Relaxed structures from a DFT study of a free-standing 1.18 nm thick (111) film of Al3Sc (Pm-3m); 5 atomic layers, with 3.5 Cl atoms/nm² adsorbed in an ordered layer on the top face

They can include metastable forms, forms that only their symmetry keeps from distorting, and reference structures, such as a clean host or a free molecule. Many lattices were held, and may come from another functional.

A film (15 Al, 1 Cl and 5 Sc atoms), relaxed in PBEsol:
21
Lattice="5.7793 0 0 2.8897 5.005 0 0 0 24.4" pbc="T T F"
Al 5.781 1.7 7.361
Al 4.359 4.162 7.361
Al 7.203 4.163 7.362
Sc 2.891 1.673 7.527
Al 4.359 2.521 9.798
Al 7.202 2.521 9.8
Al 5.781 4.981 9.799
Sc 5.78 0.004 9.888
Al 1.44 0.835 12.217
Al 4.336 0.835 12.216
Al 2.888 3.346 12.216
Sc 5.778 3.34 12.185
Sc 2.887 1.67 14.573
Al 5.776 1.692 14.593
Al 4.346 4.164 14.589
Al 7.205 4.164 14.59
Al 7.159 2.545 16.922
Al 4.387 2.55 16.923
Al 5.769 4.932 16.921
Sc 5.77 0.009 17.077
Cl 5.73 0.084 19.385

A film (15 Al, 1 Cl and 5 Sc atoms), relaxed in PBEsol:
21
Lattice="5.7793 0 0 2.8897 5.0051 0 0 0 24.4" pbc="T T F"
Al 5.75 1.681 7.39
Al 4.323 4.139 7.401
Al 7.175 4.141 7.39
Sc 2.857 1.652 7.562
Al 4.318 2.495 9.838
Al 7.157 2.501 9.828
Al 5.741 4.958 9.827
Sc 8.631 4.981 9.908
Al 1.406 0.812 12.227
Al 4.295 0.809 12.239
Al 2.844 3.31 12.226
Sc 5.738 3.319 12.228
Al 5.709 1.61 14.559
Sc 2.836 1.673 14.587
Al 4.287 4.163 14.595
Al 7.119 4.128 14.651
Al 4.417 2.423 16.918
Al 7.102 2.36 17.035
Sc 8.593 4.889 16.968
Al 5.658 4.982 16.958
Cl 2.319 3.375 18.927

A film (15 Al, 1 Cl and 5 Sc atoms), relaxed in PBEsol:
21
Lattice="5.7793 0 0 2.8897 5.0051 0 0 0 24.4" pbc="T T F"
Al 5.783 1.696 7.375
Al 4.357 4.166 7.367
Al 7.197 4.157 7.363
Sc 2.89 1.672 7.534
Al 4.357 2.52 9.797
Al 7.195 2.516 9.809
Al 5.772 4.978 9.807
Sc 5.777 0.003 9.882
Al 1.431 0.832 12.203
Al 4.317 0.835 12.204
Al 2.877 3.329 12.203
Sc 5.762 3.331 12.2
Al 7.234 4.189 14.527
Sc 2.849 1.653 14.566
Al 5.746 1.696 14.6
Al 4.327 4.142 14.592
Sc 0.03 0.027 16.916
Al 4.298 2.502 16.939
Al 7.22 2.614 16.972
Al 5.865 4.945 16.952
Cl 1.43 0.919 18.825

A film (15 Al, 1 Cl and 5 Sc atoms), relaxed in PBEsol:
21
Lattice="5.7793 0 0 2.8897 5.005 0 0 0 24.4" pbc="T T F"
Al 5.765 1.674 7.378
Al 4.342 4.145 7.388
Al 7.183 4.137 7.376
Sc 2.873 1.652 7.549
Al 4.337 2.495 9.814
Al 7.172 2.497 9.815
Al 5.757 4.959 9.823
Sc 8.65 4.985 9.894
Al 1.423 0.813 12.212
Al 4.314 0.809 12.224
Al 2.868 3.307 12.212
Sc 5.753 3.309 12.212
Al 7.22 4.185 14.542
Sc 2.838 1.637 14.573
Al 5.743 1.703 14.63
Al 4.299 4.137 14.581
Sc 0.04 0.042 16.946
Al 4.275 2.538 16.942
Al 5.87 4.9 16.908
Al 7.261 2.603 17.02
Cl 1.139 1.201 18.901

A film (15 Al, 1 Cl and 5 Sc atoms), relaxed in r2SCAN:
21
Lattice="5.7793 0 0 2.8897 5.005 0 0 0 24.4" pbc="T T F"
Al 5.807 1.636 7.344
Al 4.381 4.091 7.34
Al 7.229 4.092 7.339
Sc 2.915 1.605 7.494
Al 1.441 2.461 9.778
Al 4.382 2.454 9.788
Al 5.805 4.922 9.783
Sc 2.916 4.944 9.857
Al 1.479 0.779 12.185
Al 4.366 0.776 12.201
Al 2.916 3.275 12.186
Sc 5.811 3.284 12.182
Al 5.788 1.569 14.524
Sc 2.912 1.637 14.558
Al 4.364 4.13 14.558
Al 7.191 4.089 14.622
Al 4.525 2.39 16.862
Al 5.73 4.937 16.91
Sc 2.893 4.843 16.965
Al 1.411 2.314 17.052
Cl 2.338 3.339 18.948
